Relaxed structures: Ag(001) on Y2O3(110) (bixbyite structure)

The metal film is strained to fit the substrate, and the learned potential PET-MAD placed it. DFT then relaxed the substrate's upper half and the film's two nearest planes, with the rest of the film rigid.

The substrate's slab alone (48 O and 32 Y atoms), relaxed in r2SCAN+rVV10:
80
Lattice="-3.0551 8.641 0 -9.1652 0 0 0 0 32.9397" pbc="T T F"
O -3.92 4.39 5.5
O -6.877 6.312 5.565
O -9.703 2.735 5.732
Y -7.374 8.434 5.7
O -5.504 1.663 5.784
Y -7.662 2.129 5.909
Y -4.6 6.423 5.876
Y -1.822 4.477 6.059
O -2.401 6.682 6.081
O -5.33 8.623 6.123
Y -4.784 3.307 7.224
O -8.303 0.817 7.447
Y -1.335 1.385 7.526
O -7.094 3.423 7.501
O -8.297 7.821 7.514
Y -7.466 5.655 7.609
O -2.595 3.245 7.749
O -9.658 5.267 7.75
O -5.146 5.54 7.792
Y -10.524 7.386 7.859
O -2.322 0.101 9.156
O -5.114 2.201 9.238
Y -7.428 2.013 9.287
O -2.597 6.333 9.424
Y -4.58 0.002 9.524
O -9.64 2.306 9.548
Y -1.542 4.313 9.504
O -7.107 6.431 9.734
Y -4.792 6.62 9.735
O -9.907 8.563 9.817
Y -1.72 1.218 11.097
O -7.105 3.055 11.22
O -9.642 5.394 11.198
O -2.582 3.374 11.289
Y -4.781 2.96 11.364
O -5.115 5.175 11.445
Y -10.891 7.281 11.364
O -3.914 0.801 11.519
O -3.914 7.835 11.528
Y -7.44 5.261 11.607
O -6.969 0.005 12.915
O -0.727 1.928 12.999
Y -10.495 4.181 12.992
Y -4.579 6.478 13.232
O -6.837 6.801 13.151
Y -7.639 2.16 13.259
O -2.325 6.163 13.315
Y -4.775 0.134 13.5
O -5.383 2.386 13.469
O -8.311 4.314 13.556
O -2.221 3.514 14.943
O -5.26 5.106 14.928
Y -10.882 7.713 14.859
O -4.059 7.788 15.019
Y -1.328 1.354 15.082
Y -7.455 5.687 15.098
O -3.526 0.939 15.195
O -8.153 1.282 15.294
Y -4.383 3.077 15.313
O -8.685 7.569 15.273
O -8.488 4.413 16.672
Y -4.425 6.326 16.72
O -11.26 6.484 16.679
O -5.619 2.007 16.926
Y -1.558 4.298 17.004
O -6.601 6.588 17.041
Y -7.604 8.6 17.081
O -1.011 2.081 17.196
Y -7.832 2.284 17.328
O -3.815 4.218 17.33
Y -7.971 5.505 18.52
O -4.061 7.398 18.615
O -8.79 7.585 18.555
O -3.488 1.202 18.741
Y -4.816 2.936 18.69
Y -10.899 7.243 18.701
O -8.295 0.809 18.864
Y -1.322 0.805 18.897
O -6.807 3.684 18.932
O -10.125 5.14 18.953

The strained film alone (36 Ag atoms), relaxed in r2SCAN+rVV10:
36
Lattice="-3.0551 8.641 0 -9.1652 0 0 0 0 32.9397" pbc="T T F"
Ag -5.64 0.668 21.403
Ag -2.925 1.628 21.403
Ag -9.374 2.588 21.403
Ag -6.659 3.548 21.403
Ag -3.943 4.508 21.403
Ag -10.393 5.469 21.403
Ag -7.677 6.429 21.403
Ag -4.961 7.389 21.403
Ag -11.411 8.349 21.403
Ag -1.057 0.668 23.325
Ag -7.507 1.628 23.325
Ag -4.791 2.588 23.325
Ag -2.076 3.549 23.325
Ag -8.525 4.509 23.325
Ag -5.81 5.469 23.325
Ag -3.094 6.429 23.325
Ag -9.544 7.389 23.325
Ag -6.828 8.349 23.325
Ag -5.638 0.67 25.299
Ag -2.923 1.63 25.299
Ag -9.372 2.59 25.299
Ag -6.657 3.55 25.299
Ag -3.941 4.51 25.299
Ag -10.391 5.47 25.299
Ag -7.675 6.43 25.299
Ag -4.959 7.39 25.299
Ag -11.409 8.351 25.299
Ag -1.056 0.67 27.336
Ag -7.505 1.63 27.336
Ag -4.79 2.59 27.336
Ag -2.074 3.55 27.336
Ag -8.524 4.51 27.336
Ag -5.808 5.47 27.336
Ag -3.092 6.43 27.336
Ag -9.542 7.39 27.336
Ag -6.826 8.351 27.336
